Relaxed surfaces of ScBO3 (C2/c)

Miller indices refer to the conventional cell with roughly a = 10.8 Å, b = 6.2 Å, c = 9.2 Å, beta = 112.5°. A slab's termination, or an adsorbate's site, needn't be the most stable one. Unless it was free, the lattice is the bulk crystal's, which may come from another functional.

A (010) slab (24 B, 72 O and 24 Sc atoms), relaxed in r2SCAN:
120
Lattice="9.1841 0 0 4.0915 9.9445 0 0 0 26.8257" pbc="T T F"
O 10.181 4.578 7.611
O 7.686 5.367 7.611
B 7.436 1.3 7.85
B 10.431 8.644 7.85
O 8.784 1.29 7.878
O 6.495 2.27 7.876
O 11.373 7.674 7.876
O 9.083 8.654 7.878
O 6.888 0 7.995
B 8.934 4.972 8.195
O 2.774 1.159 8.317
O 5.909 8.785 8.317
Sc 4.779 0.86 8.822
Sc 1.097 2.4 8.83
Sc 6.484 4.171 8.755
Sc 11.384 5.773 8.755
Sc 7.586 7.545 8.83
Sc 3.904 9.085 8.822
B 2.296 0 9.09
O 8.543 3.801 9.106
O 9.325 6.143 9.106
O 4.342 4.972 9.313
O 4.66 2.673 9.74
O 4.023 7.271 9.74
O 2.377 3.734 9.751
O 6.307 6.211 9.751
O 1.159 0.49 9.902
O 7.525 9.455 9.902
B 3.792 3.758 10.031
B 4.892 6.187 10.031
O 5.748 0.508 10.629
B 8.427 3.736 10.573
B 9.441 6.209 10.573
O 12.12 9.436 10.629
O 6.992 3.701 10.841
O 10.875 6.243 10.841
O 9.32 2.69 10.967
O 8.548 7.254 10.967
O 8.934 4.972 11.229
B 6.888 0 11.329
O 3.869 3.863 11.516
O 4.815 6.081 11.516
Sc 0.382 0.855 11.818
Sc 5.585 2.462 11.776
Sc 3.098 7.482 11.776
Sc 8.301 9.09 11.818
Sc 1.706 4.102 11.934
Sc 6.978 5.842 11.934
O 7.378 1.125 12.177
O 10.489 8.82 12.177
B 4.342 4.972 12.369
O 2.296 0 12.522
O 4.267 1.245 12.829
O 1.964 2.27 12.793
O 6.72 7.674 12.793
O 4.416 8.699 12.829
O 5.491 4.472 13.049
O 3.193 5.472 13.049
B 2.856 1.229 13.166
B 5.828 8.715 13.166
B 7.448 1.229 13.659
B 10.42 8.715 13.659
O 10.083 4.472 13.777
O 7.785 5.472 13.777
O 8.859 1.245 13.997
O 6.556 2.27 14.033
O 11.312 7.674 14.033
O 9.008 8.699 13.997
O 6.888 0 14.304
B 8.934 4.972 14.456
O 2.786 1.125 14.649
O 5.897 8.82 14.649
Sc 6.298 4.102 14.892
Sc 11.57 5.842 14.892
Sc 4.975 0.855 15.008
Sc 10.178 2.462 15.05
Sc 7.69 7.482 15.05
Sc 12.893 9.09 15.008
O 8.461 3.863 15.31
O 9.407 6.081 15.31
B 2.296 0 15.497
O 4.342 4.972 15.597
O 4.727 2.69 15.859
O 3.956 7.254 15.859
O 2.4 3.701 15.985
O 6.283 6.243 15.985
O 1.155 0.508 16.197
O 7.528 9.436 16.197
B 3.835 3.736 16.253
B 4.849 6.209 16.253
B 8.384 3.758 16.795
B 9.484 6.187 16.795
O 5.751 0.49 16.923
O 12.117 9.455 16.923
O 9.253 2.673 17.085
O 6.969 3.734 17.075
O 10.899 6.211 17.075
O 8.615 7.271 17.085
O 8.934 4.972 17.512
B 6.888 0 17.736
O 3.951 3.801 17.72
O 4.733 6.143 17.72
Sc 9.371 0.86 18.004
Sc 5.689 2.4 17.996
Sc 12.178 7.545 17.996
Sc 8.496 9.085 18.004
Sc 1.892 4.171 18.071
Sc 6.792 5.773 18.071
O 7.367 1.159 18.508
O 10.501 8.785 18.508
B 4.342 4.972 18.63
O 2.296 0 18.831
O 4.192 1.29 18.947
O 1.903 2.27 18.949
O 6.781 7.674 18.949
O 4.491 8.654 18.947
B 2.844 1.3 18.976
B 5.839 8.644 18.976
O 5.589 4.578 19.214
O 3.094 5.367 19.214

A (31-1) slab (24 B, 72 O and 24 Sc atoms), relaxed in r2SCAN with the first 44 atoms held:
120
Lattice="9.2394 0 0 -4.2409 9.9053 0 0 0 26.8133" pbc="T T F"
O 1.592 1.64 11.197
B -0.466 6.625 11.334
O 3.865 7.129 11.532
O 2.92 9.394 11.528
Sc -1.742 4.119 11.795
Sc 0.725 9.147 11.843
Sc -0.355 0.852 11.912
Sc 3.571 2.485 11.854
Sc 2.177 5.729 11.864
Sc -3.169 7.438 11.854
O -0.018 5.482 12.179
O -0.964 7.746 12.175
B 3.368 8.25 12.373
O 5.55 3.331 12.51
O 5.145 1.061 12.785
O 7.451 2.007 12.828
O 3.664 4.658 12.798
O 6.012 5.603 12.817
O 2.183 7.75 13.034
B 5.049 4.577 13.149
O 4.512 8.738 13.079
B 6.065 2.085 13.151
O 0.533 1.203 13.734
B -0.004 5.364 13.664
B -1.02 7.856 13.662
O 2.863 2.191 13.779
O -0.967 4.338 13.997
O 1.381 5.283 14.015
O -2.406 7.934 13.985
O -0.099 8.88 14.028
O -0.505 6.61 14.303
B 1.678 1.691 14.44
O 6.009 2.195 14.638
O 5.064 4.459 14.635
Sc 2.869 4.212 14.949
Sc -3.84 9.089 14.902
Sc 4.32 0.794 14.971
Sc -1.025 2.503 14.96
Sc -2.452 5.822 15.018
Sc 1.474 7.456 14.96
O 2.125 0.547 15.285
O 1.18 2.812 15.281
B 5.511 3.316 15.479
O 3.453 8.301 15.617
O 2.819 2.248 7.62
O -1.211 6.515 7.607
O -2.534 8.377 7.555
O 0.381 1.224 7.675
B -1.275 7.936 7.672
B -0.26 5.463 7.774
O 1.057 5.716 7.893
O -0.963 4.319 7.959
O -0.126 8.624 7.96
B 1.619 1.76 8.219
O 4.966 4.356 8.336
O 5.979 2.078 8.354
Sc -3.794 9.329 8.707
Sc 4.295 0.871 8.758
Sc 8.118 2.465 8.796
Sc 2.945 4.055 8.801
Sc 6.561 5.515 8.886
Sc 1.483 7.493 8.879
O 2.14 0.595 9.105
O 1.144 2.878 9.106
B 5.463 3.197 9.111
O 3.464 8.297 9.335
O 3.004 6.019 9.648
O 5.337 6.896 9.746
O 1.533 9.575 9.689
O 8.096 0.666 9.788
O 4.267 2.725 9.899
O 6.576 3.716 9.957
B 3.958 7.013 10.02
B 2.914 9.532 10.051
B 2.122 0.421 10.563
B 1.083 2.909 10.564
O -1.577 6.116 10.591
O 0.723 7.135 10.677
O -3.097 9.279 10.847
O 3.493 0.322 10.946
O -0.302 2.977 10.913
O 2.036 3.904 10.97
O 3.01 6.037 15.844
O 5.347 6.964 15.9
O 1.552 9.619 15.867
O 8.143 0.662 15.967
O 4.322 2.806 16.136
O 6.623 3.825 16.222
B 3.962 7.032 16.249
B 2.924 9.52 16.251
B 2.131 0.409 16.762
B 1.087 2.928 16.793
O -1.53 6.225 16.856
O 0.778 7.216 16.914
O -3.051 9.275 17.026
O 3.512 0.366 17.125
O -0.292 3.045 17.067
O 2.041 3.922 17.165
O 1.581 1.644 17.479
B -0.418 6.744 17.702
O 3.902 7.063 17.707
O 2.905 9.346 17.708
Sc 3.563 2.448 17.934
Sc -1.516 4.426 17.928
Sc 2.1 5.886 18.012
Sc -3.073 7.476 18.017
Sc 8.839 0.612 18.107
Sc 0.75 9.07 18.055
O 0.079 5.585 18.477
O -0.934 7.863 18.459
B 3.426 8.181 18.595
O 5.171 1.317 18.853
O 3.988 4.225 18.92
O 6.008 5.622 18.855
B 5.305 4.478 19.04
B 6.32 2.005 19.141
O 4.664 8.717 19.139
O 6.257 3.426 19.206
O 2.227 7.693 19.193
O 7.579 1.564 19.258

A (33-1) slab (36 B, 108 O and 36 Sc atoms), relaxed in r2SCAN:
180
Lattice="6.2126 0 0 0.2335 25.4804 0 0 0 25.0265" pbc="T T F"
O 6.071 2.109 7.42
O 0.382 23.362 7.418
O 1.914 7.648 7.721
O 4.362 9.396 7.723
B 4.756 2.101 7.849
O 1.938 5.055 7.849
B 1.664 23.344 7.906
O 4.369 12.018 7.957
O 1.977 13.701 8.029
O 5.706 14.921 7.997
O 0.843 19.133 7.961
O 4.208 3.329 8.096
O 2.046 16.173 8.106
O 4.519 17.872 8.076
O 4.536 20.355 8.057
Sc 0.036 -0.002 8.188
O 4.223 0.883 8.167
Sc 6.173 4.162 8.224
Sc 0.226 21.197 8.214
O 2.192 22.117 8.227
O 2.228 24.56 8.2
B 1.645 6.367 8.338
Sc 6.245 8.512 8.26
Sc 6.309 12.917 8.285
B 2.484 14.91 8.316
Sc 0.167 17.021 8.297
B 4.062 19.118 8.312
B 4.641 10.679 8.367
O 0.139 6.355 8.491
O 6.152 10.64 8.5
Sc 3.153 8.508 9.213
O 3.572 14.853 9.231
O 2.976 19.139 9.225
B 5.096 14.898 9.283
B 1.427 19.14 9.255
Sc 3.012 4.337 9.507
O 1.084 0.958 9.646
Sc 3.083 0.067 9.681
O 2.361 6.464 9.701
O 3.927 10.527 9.715
Sc 3.244 12.679 9.719
Sc 3.338 21.305 9.737
O 5.428 22.144 9.701
O 0.917 3.452 9.763
O 4.865 5.16 9.784
B 5.604 6.378 9.808
O 5.016 7.717 9.785
O 1.291 9.275 9.788
B 0.692 10.61 9.8
O 1.409 11.833 9.799
Sc 3.274 17.016 9.812
O 5.57 24.641 9.771
O 5.442 13.629 9.971
O 5.381 16.137 9.984
O 1.117 17.904 9.959
O 1.135 20.377 9.952
B 1.352 2.177 10.324
B 5.136 23.401 10.315
O 2.843 2.266 10.412
O 3.641 23.461 10.393
O 0.282 6.305 10.982
O 6.026 10.651 10.982
B 1.792 6.354 11.096
B 4.522 10.592 11.087
O 2.336 16.131 11.42
O 4.192 17.964 11.429
O 2.266 13.632 11.467
O 4.254 20.495 11.451
O 4.249 0.793 11.619
O 0.682 2.106 11.629
O 2.197 5.042 11.614
O 4.166 11.883 11.627
Sc 0.164 17.035 11.599
Sc 0.253 21.252 11.626
O 2.083 22.195 11.609
B 2.787 23.441 11.619
B 3.654 2.119 11.663
Sc 6.248 12.767 11.734
O 5.759 23.335 11.663
O 2.118 24.716 11.667
Sc 6.175 0 11.758
O 4.438 3.288 11.846
Sc 6.219 4.262 11.797
O 2.069 7.513 11.849
Sc 0.083 8.529 11.81
O 4.218 9.439 11.812
B 1.944 14.897 12.032
B 4.563 19.213 12.03
O 0.469 14.953 12.16
O 6.045 19.15 12.172
O 2.763 2.1 12.866
O 3.634 23.384 12.854
B 1.289 2.157 12.994
B 5.116 23.321 12.996
O 5.227 7.615 13.215
Sc 3.15 8.525 13.216
O 1.163 9.54 13.178
Sc 3.227 12.792 13.23
O 5.007 13.765 13.18
Sc 3.198 4.286 13.293
Sc 3.271 17.054 13.269
Sc 3.068 0.019 13.427
O 5.279 5.171 13.4
O 1.036 12.012 13.413
O 2.551 14.948 13.397
B 5.791 14.935 13.363
O 5.197 16.261 13.408
O 1.349 17.818 13.359
B 0.679 19.093 13.408
O 3.92 19.198 13.363
O 1.383 20.339 13.417
Sc 3.213 21.282 13.401
O 0.897 0.922 13.606
O 0.967 3.422 13.559
O 5.425 22.039 13.575
O 5.487 24.57 13.598
B 4.923 6.461 13.94
B 1.44 10.7 13.931
O 3.419 6.403 14.045
O 2.951 10.748 14.045
O 0.389 14.788 14.615
O 6.038 19.073 14.633
B 1.881 14.876 14.702
B 4.543 19.133 14.711
O 4.064 0.916 15.042
O 4.004 3.425 15.056
O 2.332 22.157 15.075
O 2.349 24.63 15.067
Sc 6.171 0.037 15.214
O 1.824 5.221 15.228
B 2.541 6.444 15.227
O 1.941 7.779 15.239
O 4.43 9.337 15.242
B 3.842 10.676 15.218
O 4.58 11.894 15.243
Sc 6.201 4.374 15.307
O 5.519 6.527 15.312
O 0.872 10.59 15.326
O 2.315 13.601 15.263
Sc 6.363 16.987 15.346
O 4.108 17.893 15.255
O 4.251 20.39 15.325
Sc 6.341 21.229 15.289
O 2.149 16.096 15.38
Sc 0.221 12.716 15.519
B 4.349 2.156 15.744
O 5.873 2.201 15.796
Sc 0.08 8.546 15.813
O 0.49 23.395 15.801
B 2.04 23.394 15.772
O 3.293 6.414 16.527
O 3.093 10.698 16.536
Sc 3.066 0.032 16.73
B 0.749 2.143 16.71
Sc 3.136 4.136 16.742
B 4.804 6.375 16.659
B 1.588 10.686 16.689
B 5.617 23.415 16.715
Sc 3.2 8.541 16.767
Sc 3.272 12.892 16.802
Sc 3.197 17.055 16.839
O 1.238 17.974 16.826
O 1.274 20.417 16.8
Sc 3.24 21.337 16.812
O 1.187 0.881 16.92
O 5.237 13.724 16.931
O 5.223 16.17 16.86
O 3.739 2.133 17.029
O 1.256 3.353 16.998
O 5.143 22.179 16.969
O 5.16 24.662 16.951
O 5.076 5.035 17.069
B 1.802 19.19 17.12
O 2.624 23.401 17.066
O 1.294 11.999 17.177
B 4.689 14.953 17.178
O 5.084 7.657 17.304
O 1.318 9.406 17.306
O 3.375 14.944 17.607
O 3.085 19.172 17.609
